Relaxed point defects in Sr3Ga2O6 (I4/mmm)

Each is one defect in a periodic cell, named by the atoms that it adds and removes. Nearby atoms may have rearranged, and its site needn't be the most stable one. Unless it was free, the lattice is the bulk crystal's, which may come from another functional.

One interstitial F atom (FGa18O54Sr27, charge -1), loosely relaxed in r2SCAN:
100
Lattice="11.5524 0 0 0 11.5524 0 5.7762 5.7762 10.084" pbc="T T T"
O 3.848 1.923 1.693
O 7.695 1.918 1.691
O 11.554 1.919 1.691
O 1.924 3.847 1.694
O 5.774 3.845 1.694
O 9.625 3.844 1.692
O 3.849 5.77 1.697
O 7.698 5.77 1.685
O 11.551 5.772 1.687
O 1.922 7.693 1.688
O 5.777 7.692 1.685
O 3.85 9.619 1.691
O 1.926 11.55 1.693
O 5.773 11.548 1.691
O 9.624 7.66 1.805
O 7.661 9.622 1.803
O 11.59 9.623 1.797
O 9.625 11.587 1.795
Ga 1.92 1.917 2.084
Ga 5.776 1.915 2.082
Ga 9.624 1.932 2.104
Ga 1.918 5.774 2.082
Ga 5.779 5.774 2.078
Ga 9.624 5.76 2.104
Ga 1.936 9.621 2.102
Ga 5.762 9.619 2.105
Ga 9.627 9.624 2.056
Sr 3.846 3.843 3.654
Sr 7.701 3.846 3.667
Sr 11.553 3.847 3.668
Sr 3.851 7.693 3.667
Sr 7.709 7.704 3.654
Sr 11.542 7.708 3.653
Sr 7.71 11.539 3.655
Sr 11.54 11.535 3.655
Sr 3.851 11.552 3.667
O 9.626 5.719 3.975
O 5.773 5.767 3.953
O 13.475 5.77 3.956
O 5.722 9.621 3.976
O 9.626 9.628 3.962
O 13.527 9.622 3.973
O 5.77 13.479 3.956
O 9.627 13.521 3.975
O 13.477 13.476 3.958
O 7.749 3.844 6.105
O 11.499 3.841 6.104
O 3.852 3.854 6.114
O 3.848 7.741 6.106
O 7.711 7.702 6.122
O 11.546 7.697 6.121
O 3.849 11.489 6.104
O 7.7 11.542 6.123
O 11.554 11.549 6.123
Sr 5.768 5.767 6.423
Sr 9.625 5.772 6.41
Sr 13.483 5.759 6.425
Sr 5.778 9.615 6.41
Sr 9.629 9.626 6.42
Sr 13.471 9.619 6.41
Sr 5.761 13.482 6.425
Sr 9.621 13.469 6.41
Sr 13.492 13.486 6.425
Ga 7.699 7.694 7.996
Ga 11.556 7.694 7.996
Ga 15.405 7.705 7.977
Ga 15.404 11.533 7.975
Ga 7.697 11.552 7.998
Ga 11.557 11.552 7.997
Ga 7.71 15.4 7.976
Ga 11.537 15.401 7.975
Ga 15.398 15.394 8.02
O 15.403 5.807 8.283
O 15.402 13.432 8.275
O 5.811 15.4 8.278
O 13.436 15.399 8.279
O 7.701 5.775 8.388
O 11.548 5.775 8.388
O 5.781 7.696 8.388
O 9.628 7.7 8.384
O 13.475 7.693 8.388
O 7.704 9.624 8.383
O 11.551 9.624 8.383
O 15.402 9.618 8.385
O 5.778 11.545 8.388
O 9.627 11.548 8.382
O 13.476 11.547 8.391
O 7.695 13.471 8.391
O 11.553 13.472 8.39
O 9.623 15.397 8.387
Sr 5.776 9.62 10.081
Sr 9.626 9.624 10.082
Sr 13.475 9.618 10.08
Sr 9.623 13.47 10.08
Sr 13.529 13.523 10.081
Sr 17.274 13.518 10.081
F 15.401 15.397 10.08
Sr 9.625 17.324 10.082
Sr 13.518 17.273 10.081
Sr 17.284 17.278 10.082

One interstitial F atom (FGa18O54Sr27, charge +1), loosely relaxed in r2SCAN:
100
Lattice="11.5524 0 0 0 11.5524 0 5.7762 5.7762 10.084" pbc="T T T"
Sr 3.839 0.018 0.03
Sr 11.526 0.016 0.024
Sr 3.814 3.857 0.027
Sr 7.683 3.859 0.025
Sr 11.536 3.869 0.03
Sr 3.825 7.719 0.028
Sr 7.691 7.734 0.032
Sr 11.523 7.708 0.031
Sr 7.668 11.553 0.025
O 3.823 1.942 1.725
O 7.665 1.946 1.694
O 11.519 1.946 1.732
O 1.903 3.875 1.683
O 5.752 3.865 1.681
O 9.593 3.87 1.696
O 3.836 5.787 1.721
O 7.678 5.792 1.675
O 1.903 7.706 1.684
O 5.755 7.712 1.721
O 9.603 7.722 1.742
O 3.826 9.64 1.704
O 7.675 9.636 1.72
O 1.896 11.553 1.739
O 5.756 11.567 1.734
O 9.589 11.573 1.708
O 11.52 5.792 1.758
O 11.539 9.649 1.776
Ga 1.912 9.627 2.008
Ga 5.75 1.945 2.105
Ga 1.904 1.953 2.113
Ga 9.566 1.967 2.089
Ga 1.904 5.788 2.11
Ga 5.763 5.779 2.093
Ga 9.593 5.786 2.106
Ga 5.749 9.642 2.114
Ga 9.59 9.642 2.122
Sr 11.383 11.68 3.578
Sr 3.819 3.862 3.683
Sr 7.669 3.873 3.69
Sr 11.535 3.88 3.685
Sr 3.912 7.637 3.689
Sr 7.667 7.712 3.684
Sr 11.492 7.681 3.688
Sr 3.853 11.613 3.712
Sr 7.657 11.57 3.687
O 13.553 9.283 3.916
O 5.775 5.771 3.973
O 9.567 5.785 3.978
O 13.474 5.786 3.981
O 5.751 9.624 3.984
O 9.584 9.671 3.995
O 5.767 13.528 3.976
O 9.563 13.52 3.971
O 13.44 13.581 3.979
O 13.265 10.62 4.515
O 11.518 3.844 6.148
O 11.526 7.682 6.148
O 3.838 3.852 6.157
O 7.679 3.878 6.157
O 3.849 7.684 6.178
O 7.698 7.711 6.156
O 3.985 11.616 6.166
O 7.681 11.573 6.15
F 11.367 11.757 6.161
Sr 5.763 5.782 6.445
Sr 9.6 5.783 6.439
Sr 13.459 5.773 6.441
Sr 5.762 9.64 6.443
Sr 9.555 9.595 6.449
Sr 5.763 13.5 6.437
Sr 13.51 13.521 6.426
Sr 9.529 13.561 6.447
Sr 13.541 9.512 6.583
Ga 7.678 7.707 8.03
Ga 11.524 7.687 8.014
Ga 7.673 11.57 8.02
Ga 15.42 11.578 8.015
Ga 7.672 15.426 8.034
Ga 11.528 15.415 8.016
Ga 15.389 15.413 8.031
Ga 15.408 7.684 8.053
Ga 11.519 11.585 8.144
O 11.534 9.673 8.297
O 13.436 11.569 8.275
O 7.685 5.793 8.419
O 11.525 5.776 8.409
O 15.383 5.777 8.427
O 5.762 7.712 8.436
O 9.618 7.724 8.421
O 13.45 7.7 8.437
O 7.69 9.638 8.386
O 15.381 9.643 8.41
O 9.618 11.565 8.387
O 7.685 13.495 8.401
O 11.533 13.478 8.412
O 15.376 13.487 8.438
O 5.756 15.418 8.428
O 9.603 15.412 8.405
O 13.454 15.404 8.384
O 5.774 11.565 8.464

One interstitial Na atom (Ga18NaO54Sr27, charge +1), loosely relaxed in r2SCAN:
100
Lattice="11.5524 0 0 0 11.5524 0 5.7762 5.7762 10.084" pbc="T T T"
Sr 7.723 0.013 0.005
Sr 11.548 0.014 0.006
Sr 7.723 3.839 0.005
Sr 11.548 3.839 0.006
Sr 3.861 7.703 0.004
Sr 7.736 7.702 0.021
Sr 11.534 7.702 0.021
O 3.86 5.747 1.646
O 3.86 9.66 1.645
O 3.858 1.927 1.696
O 7.722 1.927 1.723
O 11.551 1.927 1.719
O 1.929 3.836 1.679
O 5.791 3.835 1.675
O 9.635 3.865 1.732
O 7.698 5.786 1.729
O 11.572 5.785 1.73
O 1.967 7.703 1.706
O 5.755 7.703 1.709
O 7.699 9.62 1.73
O 11.572 9.621 1.73
O 9.635 11.539 1.732
O 1.928 11.571 1.679
O 5.791 11.572 1.677
O 9.634 7.702 1.819
Ga 1.932 1.927 2.09
Ga 5.787 1.928 2.086
Ga 9.637 1.926 2.112
Ga 1.962 5.738 2.055
Ga 5.757 5.737 2.057
Ga 9.635 5.777 2.15
Ga 1.962 9.669 2.055
Ga 5.757 9.67 2.056
Ga 9.635 9.627 2.15
Sr 7.475 7.702 3.547
Sr 11.8 7.703 3.542
Sr 3.861 3.837 3.679
Sr 7.705 3.845 3.685
Sr 11.567 3.839 3.684
Sr 3.86 7.705 3.658
Sr 3.859 11.569 3.679
Sr 7.708 11.562 3.685
Sr 11.566 11.569 3.685
O 5.743 5.766 3.935
O 13.529 5.769 3.933
O 5.744 9.641 3.934
O 13.528 9.638 3.932
O 9.636 5.733 4.026
O 9.637 9.673 4.027
O 5.777 13.479 3.959
O 9.633 13.481 3.983
O 13.496 13.481 3.961
Na 9.635 7.703 5.046
O 3.858 3.845 6.137
O 3.86 7.699 6.111
O 7.668 7.701 6.071
O 11.604 7.701 6.068
O 3.858 11.558 6.137
O 7.7 3.808 6.159
O 11.571 3.811 6.159
O 7.699 11.592 6.159
O 11.573 11.592 6.16
Sr 5.775 5.771 6.41
Sr 13.494 5.774 6.411
Sr 5.772 9.63 6.409
Sr 13.495 9.628 6.409
Sr 5.769 13.478 6.418
Sr 9.637 13.476 6.437
Sr 13.498 13.478 6.413
Sr 9.633 5.541 6.547
Sr 9.634 9.865 6.548
Ga 7.711 7.701 7.947
Ga 11.561 7.702 7.945
Ga 15.412 7.701 7.982
Ga 15.412 11.549 8.009
Ga 7.669 11.581 8.036
Ga 11.603 11.58 8.037
Ga 7.668 15.375 8.037
Ga 11.603 15.376 8.036
Ga 15.412 15.406 8.009
O 9.637 7.703 8.277
O 7.72 5.764 8.366
O 11.55 5.765 8.365
O 15.412 5.789 8.375
O 5.799 7.702 8.363
O 13.472 7.702 8.365
O 7.719 9.639 8.364
O 11.55 9.639 8.365
O 15.412 9.614 8.375
O 5.768 11.545 8.418
O 13.504 11.547 8.419
O 9.635 11.582 8.384
O 7.679 13.478 8.449
O 11.593 13.478 8.448
O 15.41 13.478 8.397
O 5.767 15.41 8.419
O 9.635 15.372 8.383
O 13.504 15.409 8.42
Sr 9.635 5.802 10.075
Sr 9.635 9.603 10.076

One interstitial Zn atom (Ga18O54Sr27Zn, charge +2), loosely relaxed in r2SCAN:
100
Lattice="11.5524 0 0 0 11.5524 0 5.7762 5.7762 10.084" pbc="T T T"
Sr 3.858 0.016 0.002
Sr 3.857 3.832 0
O 3.858 1.924 1.72
O 7.746 1.925 1.676
O 11.523 1.925 1.676
O 1.915 3.828 1.67
O 5.799 3.828 1.668
O 3.856 5.735 1.658
O 7.693 5.788 1.723
O 11.571 5.788 1.72
O 1.974 7.701 1.668
O 5.739 7.7 1.671
O 9.633 7.701 1.674
O 7.693 9.613 1.723
O 11.57 9.613 1.722
O 3.856 9.665 1.66
O 1.914 11.573 1.669
O 5.8 11.573 1.67
O 9.632 3.905 1.831
O 9.631 11.497 1.832
Ga 1.96 5.733 2.045
Ga 5.751 5.733 2.049
Ga 1.959 9.666 2.047
Ga 5.751 9.666 2.049
Ga 1.928 1.924 2.072
Ga 5.788 1.924 2.068
Ga 9.633 1.923 2.134
Ga 9.631 5.822 2.122
Ga 9.631 9.58 2.126
Sr 7.427 7.699 3.487
Sr 11.839 7.702 3.479
Sr 3.857 7.7 3.632
Sr 3.853 3.837 3.657
Sr 7.686 3.838 3.662
Sr 11.582 3.839 3.66
Sr 3.859 11.563 3.659
Sr 7.684 11.564 3.662
Sr 11.578 11.559 3.661
O 5.748 5.764 3.931
O 13.515 5.772 3.926
O 5.75 9.634 3.931
O 13.517 9.635 3.929
O 5.812 13.482 3.943
O 13.451 13.473 3.946
O 9.635 5.987 4.038
O 9.629 9.41 4.042
O 9.633 13.48 3.997
Zn 9.636 7.697 5.036
O 7.924 7.701 6.03
O 11.348 7.698 6.027
O 7.699 3.817 6.142
O 11.569 3.819 6.141
O 3.859 3.884 6.121
O 3.858 7.699 6.071
O 3.855 11.516 6.121
O 7.702 11.583 6.14
O 11.569 11.584 6.143
Sr 5.772 5.757 6.407
Sr 13.493 5.753 6.405
Sr 5.768 9.65 6.408
Sr 13.495 9.647 6.407
Sr 5.77 13.471 6.412
Sr 9.635 13.477 6.438
Sr 13.497 13.479 6.407
Sr 9.633 5.49 6.58
Sr 9.634 9.91 6.582
Ga 7.755 7.702 7.944
Ga 11.512 7.702 7.942
Ga 15.409 7.7 7.935
Ga 15.41 11.545 7.995
Ga 7.665 11.584 8.022
Ga 11.601 11.583 8.025
Ga 7.668 15.373 8.024
Ga 11.604 15.374 8.024
Ga 15.411 15.408 7.994
O 5.839 7.701 8.24
O 13.428 7.701 8.237
O 7.724 5.762 8.347
O 11.543 5.763 8.347
O 7.723 9.641 8.347
O 11.543 9.641 8.347
O 15.408 13.476 8.342
O 15.41 5.812 8.393
O 9.634 7.701 8.392
O 15.41 9.588 8.394
O 5.76 11.534 8.401
O 13.507 11.535 8.402
O 9.632 11.595 8.398
O 7.669 13.479 8.412
O 11.601 13.479 8.411
O 5.761 15.421 8.398
O 9.635 15.36 8.397
O 13.508 15.42 8.403
Sr 13.497 5.789 10.077
Sr 17.32 5.787 10.078
Sr 13.497 9.612 10.075
Sr 17.321 9.616 10.077
Sr 9.634 13.478 10.077
Sr 13.505 13.478 10.072
Sr 17.313 13.477 10.068

One interstitial Zn atom (Ga18O54Sr27Zn), loosely relaxed in r2SCAN:
100
Lattice="11.5524 0 0 0 11.5524 0 5.7762 5.7762 10.084" pbc="T T T"
O 9.613 7.619 1.541
O 3.845 1.908 1.737
O 7.714 1.948 1.699
O 11.541 1.934 1.687
O 1.927 3.828 1.719
O 5.757 3.826 1.697
O 9.635 3.886 1.658
O 3.84 5.736 1.666
O 7.645 5.756 1.729
O 11.606 5.78 1.707
O 1.995 7.704 1.746
O 7.634 9.568 1.725
O 3.863 9.666 1.675
O 1.908 11.566 1.682
O 5.803 11.579 1.694
O 5.693 7.678 1.768
O 11.618 9.598 1.811
O 9.62 11.64 1.843
Ga 9.63 5.762 2.043
Ga 1.914 1.917 2.097
Ga 5.781 1.925 2.097
Ga 9.629 1.982 2.115
Ga 1.962 5.749 2.114
Ga 5.725 5.732 2.123
Ga 1.966 9.658 2.122
Ga 5.752 9.656 2.109
Ga 9.646 9.758 2.113
Sr 7.692 7.71 3.63
Sr 11.568 7.707 3.64
Sr 3.839 3.813 3.68
Sr 7.703 3.868 3.664
Sr 11.555 3.868 3.668
Sr 3.849 7.72 3.68
Sr 3.857 11.574 3.7
Sr 7.68 11.58 3.667
Sr 11.577 11.587 3.67
O 9.639 5.832 3.913
O 9.6 9.565 3.944
O 5.725 5.734 3.982
O 13.507 5.764 3.977
O 5.745 9.672 3.977
O 13.554 9.674 3.986
O 5.794 13.482 3.975
O 13.451 13.463 3.976
O 9.634 13.587 3.979
O 3.821 3.786 6.131
O 7.777 3.895 6.091
O 11.517 3.894 6.102
O 7.676 7.684 6.103
O 11.572 7.704 6.101
O 3.859 7.807 6.1
O 7.729 11.536 6.103
O 11.5 11.505 6.097
O 3.857 11.603 6.167
Sr 5.803 5.809 6.407
Sr 9.631 5.797 6.38
Sr 13.455 5.801 6.41
Sr 5.777 9.642 6.409
Sr 9.613 9.589 6.396
Sr 13.479 9.641 6.412
Sr 5.786 13.478 6.439
Sr 9.623 13.492 6.398
Sr 13.466 13.482 6.449
Ga 7.691 7.691 7.983
Ga 11.556 7.7 7.978
Ga 15.406 7.755 7.963
Ga 7.732 11.521 7.967
Ga 11.497 11.502 7.958
Ga 15.401 11.532 8.037
Ga 7.737 15.431 7.957
Ga 11.524 15.428 7.969
Ga 15.422 15.531 7.964
O 15.397 5.86 8.236
O 9.62 7.686 8.341
O 11.468 13.449 8.31
O 7.767 13.476 8.331
O 5.839 15.373 8.265
O 7.682 5.787 8.397
O 11.576 5.801 8.382
O 5.766 7.709 8.389
O 13.489 7.724 8.376
O 7.701 9.601 8.36
O 11.53 9.599 8.38
O 15.409 9.658 8.42
O 9.612 11.509 8.412
O 13.417 11.527 8.352
O 5.825 11.553 8.37
O 13.407 15.343 8.353
O 9.635 15.44 8.404
O 15.384 13.39 8.539
Sr 9.631 5.805 10.08
Sr 5.8 9.613 10.081
Sr 9.615 9.586 10.082
Sr 13.456 9.605 10.082
Sr 13.127 13.277 10.081
Sr 6.055 13.352 10.081
Sr 9.617 13.481 10.08
Zn 15.316 14.674 10.079
Sr 13.505 17.301 10.078
Sr 17.292 17.291 10.08

One interstitial Zn atom (Ga18O54Sr27Zn, charge +1, atomic moments summing to 0.8 μB), loosely relaxed in r2SCAN:
100
Lattice="11.5524 0 0 0 11.5524 0 5.7762 5.7762 10.084" pbc="T T T"
O 9.608 7.673 1.533
O 7.703 9.549 1.629
O 3.847 1.898 1.731
O 11.538 1.931 1.686
O 7.715 1.95 1.702
O 1.924 3.832 1.717
O 5.76 3.831 1.698
O 9.633 3.886 1.672
O 3.842 5.748 1.667
O 7.661 5.758 1.735
O 11.587 5.791 1.707
O 1.982 7.712 1.742
O 11.567 9.588 1.746
O 3.863 9.664 1.693
O 1.896 11.553 1.675
O 5.822 11.56 1.686
O 5.702 7.689 1.77
O 9.615 11.607 1.817
Ga 1.913 1.913 2.087
Ga 5.782 1.922 2.09
Ga 9.63 1.975 2.113
Ga 5.727 5.733 2.129
Ga 1.954 5.755 2.108
Ga 9.631 5.772 2.054
Ga 5.772 9.649 2.092
Ga 1.948 9.654 2.112
Ga 9.648 9.733 2.165
Sr 3.838 3.816 3.664
Sr 7.697 3.866 3.666
Sr 11.562 3.864 3.665
Sr 3.849 7.724 3.669
Sr 7.697 7.694 3.656
Sr 11.563 7.7 3.658
Sr 3.858 11.563 3.682
Sr 7.679 11.597 3.682
Sr 11.583 11.599 3.677
O 9.639 5.841 3.921
O 5.734 5.75 3.983
O 13.496 5.78 3.969
O 9.594 9.559 3.979
O 5.809 9.663 3.959
O 13.503 9.667 3.977
O 5.798 13.467 3.964
O 13.451 13.453 3.964
O 9.633 13.569 3.978
O 3.82 3.78 6.095
O 7.733 3.888 6.102
O 11.582 3.89 6.116
O 7.675 7.679 6.118
O 11.578 7.689 6.112
O 3.862 7.785 6.102
O 11.514 11.521 6.098
O 7.719 11.552 6.111
O 3.859 11.62 6.156
Sr 5.817 5.821 6.403
Sr 9.631 5.794 6.394
Sr 13.455 5.819 6.397
Sr 5.781 9.641 6.411
Sr 9.615 9.59 6.41
Sr 13.478 9.636 6.414
Sr 5.791 13.473 6.42
Sr 9.628 13.493 6.408
Sr 13.467 13.473 6.424
Ga 15.426 15.507 7.908
Ga 7.691 7.689 7.995
Ga 11.56 7.698 7.985
Ga 15.409 7.748 7.967
Ga 7.725 11.53 7.973
Ga 11.5 11.508 7.953
Ga 15.402 11.542 8.024
Ga 7.726 15.43 7.966
Ga 11.552 15.425 7.981
O 15.395 5.827 8.261
O 9.626 7.676 8.349
O 13.434 11.533 8.343
O 7.758 13.488 8.336
O 11.477 13.465 8.309
O 5.791 15.363 8.329
O 7.674 5.776 8.407
O 11.598 5.783 8.391
O 5.764 7.706 8.393
O 13.493 7.724 8.376
O 7.7 9.608 8.361
O 11.535 9.606 8.379
O 15.41 9.658 8.409
O 9.614 11.524 8.412
O 5.805 11.566 8.371
O 13.482 15.326 8.447
O 9.641 15.44 8.382
O 15.382 13.446 8.542
Sr 9.631 5.787 10.082
Sr 13.503 5.795 10.08
Sr 5.789 9.612 10.082
Sr 9.617 9.597 10.082
Sr 13.466 9.596 10.081
Sr 13.103 13.238 10.081
Sr 6.025 13.376 10.081
Sr 9.605 13.49 10.082
Zn 15.211 14.681 10.078
Sr 17.294 17.309 10.081

One interstitial Ni atom (Ga18NiO54Sr27, charge +2), loosely relaxed in r2SCAN:
100
Lattice="11.5524 0 0 0 11.5524 0 5.7762 5.7762 10.084" pbc="T T T"
Sr 3.874 3.873 0.028
Sr 11.529 3.871 0.028
Sr 3.873 11.529 0.028
Sr 11.531 11.529 0.028
O 7.703 1.923 1.62
O 7.706 5.872 1.609
O 1.924 7.702 1.621
O 5.875 7.695 1.608
O 9.528 7.704 1.608
O 7.697 9.526 1.607
O 3.878 1.926 1.714
O 11.529 1.922 1.715
O 1.923 3.875 1.714
O 5.823 3.873 1.741
O 9.584 3.872 1.748
O 3.871 5.819 1.745
O 11.526 5.822 1.742
Ni 7.702 7.699 1.725
O 3.876 9.581 1.744
O 11.528 9.582 1.748
O 1.927 11.528 1.714
O 5.821 11.527 1.748
O 9.581 11.524 1.744
Ga 1.928 1.926 2.058
Ga 5.809 1.923 2.091
Ga 9.597 1.922 2.092
Ga 5.744 5.744 2.125
Ga 9.657 5.745 2.131
Ga 1.922 5.808 2.091
Ga 1.924 9.596 2.092
Ga 5.746 9.655 2.13
Ga 9.656 9.655 2.133
Sr 3.847 3.845 3.645
Sr 11.557 3.844 3.649
Sr 3.842 11.557 3.648
Sr 7.701 3.836 3.715
Sr 3.837 7.7 3.715
Sr 11.562 7.7 3.717
Sr 7.703 11.565 3.717
Sr 11.561 11.559 3.651
O 13.479 13.48 3.92
O 5.851 5.848 3.978
O 13.473 5.827 3.955
O 9.552 5.851 3.982
O 5.849 9.55 3.982
O 9.549 9.554 3.984
O 13.478 9.575 3.956
O 5.826 13.478 3.956
O 9.577 13.474 3.956
Sr 7.702 7.701 4.173
O 3.906 3.904 6.054
O 11.497 3.902 6.058
O 3.908 11.497 6.058
O 11.501 11.496 6.06
O 7.705 3.885 6.156
O 3.887 7.698 6.156
O 11.517 7.702 6.155
O 7.701 11.512 6.155
Sr 13.478 13.477 6.264
Sr 13.476 5.804 6.404
O 7.701 7.699 6.355
Sr 13.477 9.597 6.404
Sr 5.809 13.477 6.403
Sr 9.597 13.474 6.403
Sr 5.782 5.779 6.483
Sr 9.623 5.783 6.485
Sr 5.782 9.619 6.486
Sr 9.622 9.619 6.485
Ga 11.517 11.515 7.914
Ga 15.443 11.515 7.911
Ga 11.516 15.441 7.911
Ga 15.442 15.441 7.907
Ga 11.544 7.7 8.027
Ga 15.406 7.698 8.028
Ga 7.7 11.543 8.027
Ga 7.701 15.405 8.028
Ga 7.701 7.7 8.187
O 13.481 11.511 8.195
O 11.513 13.478 8.194
O 15.447 13.478 8.191
O 13.479 15.444 8.191
O 11.55 5.771 8.392
O 15.404 5.769 8.393
O 13.475 7.699 8.391
O 11.551 9.631 8.393
O 15.404 9.63 8.391
O 5.772 11.549 8.394
O 9.631 11.549 8.391
O 7.701 13.474 8.391
O 5.771 15.403 8.391
O 9.632 15.402 8.392
O 7.702 5.759 8.491
O 5.761 7.699 8.49
O 9.64 7.701 8.493
O 7.701 9.639 8.492
Sr 13.483 13.481 9.45
Sr 13.478 5.768 10.05
Sr 13.478 9.631 10.05
Sr 5.769 13.478 10.051
Sr 9.632 13.476 10.051

One interstitial Ni atom (Ga18NiO54Sr27, charge +4), loosely relaxed in r2SCAN:
100
Lattice="11.5524 0 0 0 11.5524 0 5.7762 5.7762 10.084" pbc="T T T"
O 1.882 3.844 1.63
O 5.818 3.844 1.625
O 3.846 5.735 1.629
O 3.851 9.67 1.626
O 1.884 11.563 1.628
O 5.819 11.566 1.63
O 3.852 1.928 1.71
O 7.733 1.928 1.663
O 11.524 1.927 1.658
O 11.496 5.849 1.703
O 7.753 5.853 1.705
O 1.979 7.705 1.662
O 5.717 7.701 1.654
O 7.754 9.554 1.699
O 11.498 9.554 1.706
O 9.626 3.869 1.814
O 9.627 11.536 1.815
Ga 1.947 5.725 2.022
Ga 5.746 5.722 2.017
Ga 1.95 9.684 2.02
Ga 5.748 9.684 2.013
Ga 1.915 1.927 2.052
Ga 5.789 1.931 2.053
Ga 9.629 1.926 2.139
Ga 9.623 5.731 2.217
Ga 9.626 9.676 2.217
O 9.628 7.703 2.552
Sr 3.849 7.704 3.598
Sr 7.207 7.703 3.61
Sr 12.027 7.706 3.62
Sr 3.851 3.831 3.663
Sr 7.664 3.809 3.706
Sr 11.585 3.809 3.704
Sr 3.847 11.577 3.659
Sr 7.668 11.598 3.703
Sr 11.588 11.595 3.702
O 5.72 5.727 3.897
O 13.525 5.728 3.901
O 5.723 9.681 3.894
O 13.529 9.678 3.899
O 5.802 13.479 3.923
O 13.447 13.481 3.923
O 9.63 13.479 3.995
O 9.617 5.803 4.134
O 9.616 9.604 4.134
Ni 9.607 7.704 4.398
O 3.85 7.701 6.022
O 8.035 7.701 5.957
O 11.261 7.703 5.974
O 3.851 3.826 6.145
O 7.667 3.807 6.131
O 11.593 3.81 6.13
O 3.854 11.578 6.14
O 7.665 11.596 6.128
O 11.593 11.592 6.128
Sr 5.75 5.707 6.39
Sr 13.506 5.716 6.394
Sr 5.749 9.698 6.387
Sr 13.506 9.692 6.39
Sr 5.781 13.481 6.391
Sr 9.629 13.478 6.412
Sr 13.476 13.477 6.392
Sr 9.633 5.631 6.529
Sr 9.634 9.772 6.529
Ga 7.754 7.702 7.878
Ga 11.508 7.702 7.887
Ga 15.403 7.704 7.876
Ga 7.684 11.57 7.99
Ga 11.574 11.57 7.991
Ga 15.404 11.57 8.012
Ga 7.685 15.388 7.994
Ga 11.573 15.385 7.994
Ga 15.403 15.386 8.017
O 5.826 7.699 8.174
O 13.434 7.696 8.195
O 7.697 5.782 8.317
O 11.559 5.779 8.322
O 7.691 9.622 8.314
O 11.562 9.624 8.322
O 15.409 5.809 8.357
O 9.628 7.703 8.395
O 15.406 9.598 8.354
O 5.765 11.545 8.396
O 13.493 11.542 8.397
O 9.628 11.564 8.373
O 7.68 13.479 8.411
O 11.577 13.478 8.412
O 5.765 15.413 8.399
O 9.629 15.392 8.377
O 13.491 15.416 8.399
O 15.404 13.478 8.492
Sr 9.625 13.476 10.048
Sr 13.437 13.475 10.05
Sr 9.627 5.802 10.057
Sr 13.502 5.798 10.053
Sr 17.308 5.798 10.052
Sr 9.626 9.605 10.056
Sr 13.503 9.606 10.052
Sr 17.304 9.607 10.051
Sr 5.818 13.478 10.053

One interstitial Ni atom (Ga18NiO54Sr27), loosely relaxed in r2SCAN:
100
Lattice="11.5524 0 0 0 11.5524 0 5.7762 5.7762 10.084" pbc="T T T"
Sr 7.729 3.876 0.019
Sr 11.526 3.876 0.02
Sr 7.73 11.526 0.02
Sr 11.524 11.527 0.021
O 9.626 7.698 1.365
O 3.85 5.706 1.571
O 3.851 9.695 1.579
O 3.85 1.921 1.696
O 7.745 1.928 1.701
O 11.511 1.928 1.703
O 1.903 3.818 1.665
O 5.799 3.819 1.662
O 2.033 7.699 1.692
O 5.667 7.698 1.694
O 9.626 11.478 1.747
O 1.899 11.577 1.669
O 5.802 11.577 1.669
O 9.627 3.934 1.763
O 7.651 5.824 1.776
O 11.603 5.824 1.773
O 7.654 9.574 1.778
O 11.598 9.574 1.779
Ga 1.98 5.727 2.046
Ga 5.721 5.727 2.047
Ga 1.975 9.667 2.049
Ga 1.911 1.921 2.078
Ga 5.791 1.922 2.072
Ga 9.627 1.923 2.108
Ga 9.627 5.906 2.102
Ga 9.626 9.498 2.112
Ga 5.725 9.666 2.05
Sr 7.714 3.87 3.643
Sr 11.541 3.871 3.643
Sr 7.715 11.532 3.647
Sr 11.537 11.53 3.648
Sr 3.849 3.811 3.67
Sr 3.851 7.7 3.656
Sr 7.221 7.686 3.715
Sr 12.031 7.687 3.713
Sr 3.852 11.585 3.668
O 5.639 5.719 3.935
O 13.613 5.722 3.934
O 5.644 9.669 3.937
O 13.609 9.669 3.936
O 5.796 13.483 3.942
O 13.455 13.48 3.947
O 9.63 5.856 3.994
O 9.624 9.661 4.008
O 9.627 13.481 3.973
Ni 9.628 7.766 4.15
O 3.853 3.816 6.118
O 7.7 3.893 6.101
O 11.559 3.893 6.101
O 3.851 7.7 6.143
O 7.442 7.694 6.148
O 11.801 7.696 6.149
O 7.692 11.518 6.105
O 11.565 11.519 6.105
O 3.852 11.584 6.119
Sr 5.735 5.746 6.439
Sr 13.521 5.745 6.44
Sr 9.626 5.803 6.442
Sr 5.737 9.655 6.438
Sr 13.518 9.655 6.438
Sr 5.788 13.476 6.401
Sr 9.628 13.48 6.408
Sr 13.469 13.479 6.404
Sr 9.628 9.622 6.457
Ga 7.633 7.701 7.995
Ga 11.616 7.702 7.998
Ga 15.402 7.699 8.025
Ga 7.702 11.544 7.973
Ga 11.558 11.543 7.973
Ga 15.406 11.582 7.995
Ga 7.706 15.419 7.972
Ga 11.555 15.419 7.971
Ga 15.405 15.372 7.994
O 9.624 7.702 8.252
O 7.732 13.481 8.315
O 11.524 13.481 8.316
O 15.405 13.478 8.347
O 9.63 15.437 8.349
O 15.403 5.736 8.36
O 7.682 5.791 8.399
O 11.573 5.791 8.398
O 7.682 9.615 8.392
O 11.572 9.616 8.395
O 15.404 9.665 8.36
O 9.629 11.524 8.351
O 5.792 11.568 8.39
O 13.467 11.567 8.39
O 5.792 15.389 8.383
O 13.466 15.39 8.386
O 5.724 7.702 8.5
O 13.527 7.702 8.496
Sr 9.626 5.816 10.046
Sr 9.626 9.583 10.045
Sr 9.627 13.479 10.032
Sr 5.833 13.48 10.065
Sr 13.421 13.48 10.066
